Relaxed surfaces of La3Se3S10Hf5In (C2/m)

Miller indices refer to the conventional cell with roughly a = 6.2 Å, b = 17.9 Å, c = 19.5 Å, beta = 95.5°. A slab's termination, or an adsorbate's site, needn't be the most stable one. Unless it was free, the lattice is the bulk crystal's, which may come from another functional.

A (15-1) slab (40 Hf, 8 In, 24 La, 80 S and 24 Se atoms), relaxed in r2SCAN with the first 72 atoms held:
176
Lattice="17.8163 0 0 -3.5486 19.5583 0 0 0 27.6628" pbc="T T F"
Se 10.31 0.426 11.66
S 12.52 5.824 11.834
Hf 0.198 15.333 11.824
Hf 3.692 15.327 11.842
Hf 14.451 15.333 11.823
Se 3.491 2.807 11.909
S 5.432 5.831 11.899
S 1.814 5.873 11.865
S 8.951 5.908 11.873
S 16.082 5.876 11.89
Hf 7.245 15.273 11.876
Hf 10.838 15.33 11.875
In 14.312 11.405 12.205
La 0.034 19.341 12.216
La 14.438 3.487 12.366
In 0.16 11.423 12.377
Se 14.53 0.463 12.673
Hf 3.634 7.498 12.707
Hf 10.78 7.501 12.74
Hf 7.227 7.555 12.706
S 5.522 16.92 12.71
S -1.61 16.953 12.692
S 1.952 17.004 12.748
S 9.041 16.997 12.684
S 12.658 16.955 12.718
Hf 0.022 7.495 12.759
Hf 14.274 7.495 12.759
Se 7.712 2.843 12.923
La 4.02 19.323 13.333
La 0.809 3.601 13.433
S 5.416 9.048 13.607
S 1.841 9.086 13.581
S 8.993 9.09 13.624
S 12.524 9.107 13.632
S 16.07 9.104 13.602
Se 0.867 0.57 13.682
Se 11.83 3.026 13.981
S 14.44 14.048 14.031
S 0.155 14.065 14.039
S 3.732 14.107 14.055
S 7.307 14.069 14.082
S 10.895 14.051 14.061
La 8.339 19.554 14.229
La 5.128 3.832 14.33
Se 4.985 0.753 14.74
S 7.196 6.151 14.914
S 14.306 6.2 14.945
Hf -1.632 15.654 14.923
Hf 9.126 15.66 14.904
Hf 12.69 15.66 14.904
Se 15.983 3.133 14.99
S 0.107 6.158 14.979
S 3.626 6.235 14.953
S 10.758 6.202 14.971
Hf 1.921 15.6 14.957
Hf 5.514 15.657 14.956
La 16.075 0.109 15.296
In 8.988 11.732 15.286
La 9.114 3.814 15.447
In 12.652 11.75 15.458
Se 9.205 0.79 15.753
Hf 5.456 7.828 15.82
Hf 8.95 7.822 15.839
Hf 12.514 7.822 15.839
Hf 16.126 7.825 15.788
Hf 1.903 7.882 15.786
S 0.197 17.247 15.79
S 3.716 17.324 15.764
S 7.334 17.282 15.798
S 10.882 17.279 15.772
S 14.444 17.331 15.829
Se 2.387 3.17 16.003
S 10.791 13.933 7.497
S 14.431 13.86 7.523
S 0.222 13.763 7.584
S 7.189 13.87 7.553
S 3.739 13.617 7.7
Se 4.482 2.384 7.837
S 14.341 5.897 8.318
In 1.762 11.545 8.364
In 5.758 11.614 8.434
La 0.883 19.184 8.386
Se 15.506 0.301 8.649
La 15.535 3.228 8.605
S 3.554 5.732 8.614
S 7.083 5.725 8.586
S 0.024 5.477 8.663
Se 8.735 2.265 8.847
S 10.722 5.51 8.768
Hf 9.041 14.907 8.846
Hf 12.631 14.852 8.81
Hf -1.623 14.857 8.864
Hf 5.446 14.991 8.941
Hf 1.968 14.877 8.969
La 2.087 3.318 9.407
S 3.639 16.671 9.45
S 0.138 16.6 9.518
S 14.391 16.587 9.547
S 7.314 16.746 9.495
La 5.228 19.032 9.499
Se 1.963 0.264 9.619
S 10.867 16.587 9.566
Hf 8.953 6.96 9.723
Hf 12.519 6.966 9.724
Hf 1.753 7.038 9.786
Hf 5.334 7.045 9.814
Hf 16.088 7 9.776
Se 13 2.567 9.896
La 6.244 3.293 10.094
S 10.756 8.619 10.338
La 9.53 19.081 10.32
S -0.011 8.717 10.383
S 3.543 8.713 10.394
S 7.181 8.673 10.377
S 14.29 8.657 10.425
Se 6.116 0.261 10.655
S 9.07 13.72 10.941
S 12.624 13.7 10.949
Se 17.179 2.715 10.957
S 1.934 13.62 11.022
S -1.612 13.67 10.97
S 5.501 13.684 10.964
La 13.649 19.21 11.024
La 10.401 3.44 11.078
La 2.296 0.157 16.584
La 13.315 3.945 16.639
S 7.214 9.535 16.64
Se 13.334 0.882 16.705
S 0.078 9.435 16.722
S 3.648 9.471 16.699
S 10.76 9.485 16.693
S 14.34 9.455 16.714
Se 6.581 3.336 17.008
S 12.675 14.498 17.238
La -0.382 4.074 17.343
S 5.605 14.442 17.268
S 9.159 14.438 17.28
S -1.608 14.536 17.325
S 1.967 14.482 17.286
La 6.452 0.304 17.569
Se 17.513 1.029 17.767
Hf 3.814 16.11 17.849
Hf 7.396 16.117 17.876
Hf 0.195 16.195 17.939
Hf 10.877 16.155 17.887
Hf 14.445 16.189 17.939
Se 10.733 3.333 18.043
S 9.01 6.555 18.145
S 12.573 6.568 18.116
S 16.097 6.568 18.097
La 3.92 4.123 18.163
S 1.834 6.409 18.168
S 5.509 6.484 18.213
La 10.61 0.279 18.256
Hf 3.702 8.164 18.722
Hf 7.18 8.278 18.694
Se 3.962 1.332 18.816
Hf 0.107 8.248 18.816
Hf 10.771 8.298 18.799
Hf 14.333 8.303 18.853
S -1.574 17.645 18.895
Se 15.007 3.296 19.014
S 5.595 17.423 19.048
S 9.124 17.678 19
La 14.978 0.369 19.058
S 2.065 17.43 19.077
In 3.39 11.541 19.229
La 8.266 3.971 19.277
In 7.386 11.61 19.299
S 12.623 17.258 19.345
Se 8.215 1.213 19.826
S 5.409 9.538 19.962
S 1.959 9.285 20.109
S 12.534 9.295 20.14
S 8.926 9.392 20.079
S -1.643 9.222 20.166

A (151) slab (40 Hf, 8 In, 24 La, 80 S and 24 Se atoms), relaxed in r2SCAN with the first 78 atoms held:
176
Lattice="17.8163 0 0 7.1002 19.8828 0 0 0 29.2954" pbc="T T F"
La 7.501 15.852 12.236
S 3.573 5.353 12.343
S 17.815 5.398 12.33
S 7.15 5.389 12.372
S 10.681 5.402 12.385
S 14.227 5.409 12.356
La 14.371 19.69 12.47
Hf 5.402 11.808 12.626
Hf 8.995 11.863 12.643
Hf 12.608 11.882 12.595
Hf 16.171 11.882 12.595
Hf 19.665 11.87 12.611
S 5.353 2.194 12.688
S 12.463 2.231 12.733
S 8.915 2.226 12.758
S 16.08 2.18 12.752
S 1.783 2.262 12.751
Se 18.616 16.509 12.818
Se 7.644 18.906 12.8
La 11.82 15.794 13.16
La 18.558 19.467 13.52
S 10.815 13.147 13.947
S 21.495 13.117 13.929
S 7.198 13.198 13.928
S 14.363 13.153 13.922
Se 22.734 16.355 13.88
Se 11.762 18.752 13.862
Hf 14.283 3.515 14.037
S 17.925 13.184 13.992
Hf 3.613 3.508 14.07
Hf 7.107 3.496 14.085
Hf 10.67 3.496 14.086
Hf 17.876 3.57 14.054
La 16.007 15.571 14.21
S 5.464 9.98 14.35
S 9.051 9.97 14.325
S 12.597 9.976 14.295
S 16.128 9.989 14.308
S 19.705 10.025 14.337
La 22.877 19.409 14.444
In 7.145 7.385 14.771
In 10.809 7.349 14.94
Se 9.138 16.076 14.855
Se 15.916 18.541 14.855
La 19.993 15.208 15.266
S 1.825 4.745 15.402
S 16.065 4.71 15.373
S 5.357 4.759 15.415
S 8.902 4.765 15.386
S 12.49 4.754 15.36
La 9.047 19.047 15.501
Hf 7.283 11.239 15.625
Hf 10.847 11.239 15.625
Hf 14.341 11.226 15.641
S 17.845 1.55 15.718
Hf 17.894 11.164 15.656
Hf 21.487 11.22 15.673
S 10.756 1.537 15.782
S 3.591 1.582 15.788
S 7.139 1.587 15.763
S 14.275 1.618 15.781
Se 13.292 15.866 15.848
Se 20.136 18.262 15.83
La 6.496 15.15 16.19
La 13.234 18.824 16.55
Se 17.41 15.712 16.91
Se 24.254 18.108 16.892
S 5.491 12.504 16.977
S 9.039 12.509 16.952
S 12.601 12.541 17.022
S 16.171 12.473 16.959
S 19.69 12.554 16.958
Hf 1.783 2.852 17.115
Hf 5.346 2.852 17.116
Hf 8.959 2.872 17.067
Hf 12.552 2.927 17.084
Hf 16.105 2.865 17.1
La 10.683 14.927 17.24
S 12.627 12.336 7.992
Se 15.372 17.775 8.031
S 5.359 11.671 8.089
S 8.997 11.791 8.081
S 19.698 11.376 8.189
S 16.199 11.585 8.153
In 3.924 9.306 8.336
In 17.694 9.279 8.401
La 8.351 0.863 8.854
Se 19.671 17.643 8.921
La 12.954 16.816 9.435
S 7.168 3.462 9.455
S 10.651 2.928 9.602
Hf 7.204 12.323 9.627
Hf 10.784 12.418 9.602
S 14.249 2.916 9.686
S 17.77 2.964 9.697
Hf 14.412 12.427 9.67
Hf 21.425 12.35 9.739
La 12.465 0.599 9.816
S 3.567 2.932 9.755
Hf 17.966 12.322 9.771
Se 12.909 19.739 9.831
Se 23.882 17.322 9.921
La 17.185 16.643 10.1
La 16.749 0.26 10.654
S 5.453 13.801 10.837
S 8.998 13.765 10.811
S 16.184 13.84 10.789
S 19.706 13.854 10.762
Se 10.34 17.11 10.817
S 12.549 13.908 10.874
Se 17.018 19.472 10.968
Hf 1.782 3.983 11.114
Hf 5.351 4.029 11.144
La 21.348 16.386 11.084
Hf 8.948 4.022 11.177
Hf 12.437 4.006 11.163
Hf 15.974 3.977 11.192
S 10.805 10.619 11.248
S 17.905 10.485 11.332
S 21.477 10.522 11.299
S 7.237 10.576 11.28
S 14.358 10.591 11.265
La 3.39 0.195 11.493
Se 14.49 16.744 11.861
Se 21.245 19.272 11.917
In 12.478 8.105 11.977
In 16.155 8.048 12.189
S 10.834 9.47 17.508
In 19.509 6.609 17.603
S 3.685 9.385 17.623
S 7.264 9.425 17.557
S 17.919 9.469 17.646
In 5.523 6.609 17.741
S 14.37 9.494 17.712
La 17.476 18.613 17.661
Se 21.72 15.385 17.818
Se 10.594 17.825 17.852
La 14.75 14.674 18.153
S 7.171 4.152 18.438
S 3.573 4.147 18.475
S 10.734 4.104 18.466
S 14.306 4.125 18.489
S 17.853 4.175 18.484
La 21.534 18.292 18.627
Hf 5.455 10.841 18.657
Hf 9.037 10.833 18.693
Hf 19.755 10.887 18.65
Se 14.837 17.505 18.746
Hf 12.574 10.888 18.763
Hf 16.153 10.941 18.756
Se 8.131 15.19 18.804
S 1.763 0.94 18.887
S 12.526 0.925 18.866
S 5.401 0.95 18.887
S 8.937 0.985 18.893
S 16.067 0.956 19.001
La 19.19 14.48 19.129
La 7.93 18.06 19.353
Se 19.069 17.278 19.87
S 14.374 12.234 19.962
S 21.472 12.157 20.009
La 5.664 14.281 20.024
Hf 3.616 2.338 20.112
Hf 7.151 2.399 20.126
Hf 10.723 2.36 20.151
Hf 14.298 2.415 20.197
Hf 17.844 2.431 20.179
S 7.192 11.742 20.194
S 17.994 11.937 20.159
S 10.78 11.43 20.322
Se 23.367 17.148 20.771
S 5.366 2.978 21.645
S 1.839 2.701 21.747
S 12.493 2.818 21.736
S 8.942 2.926 21.669
S 16.072 3.068 21.692
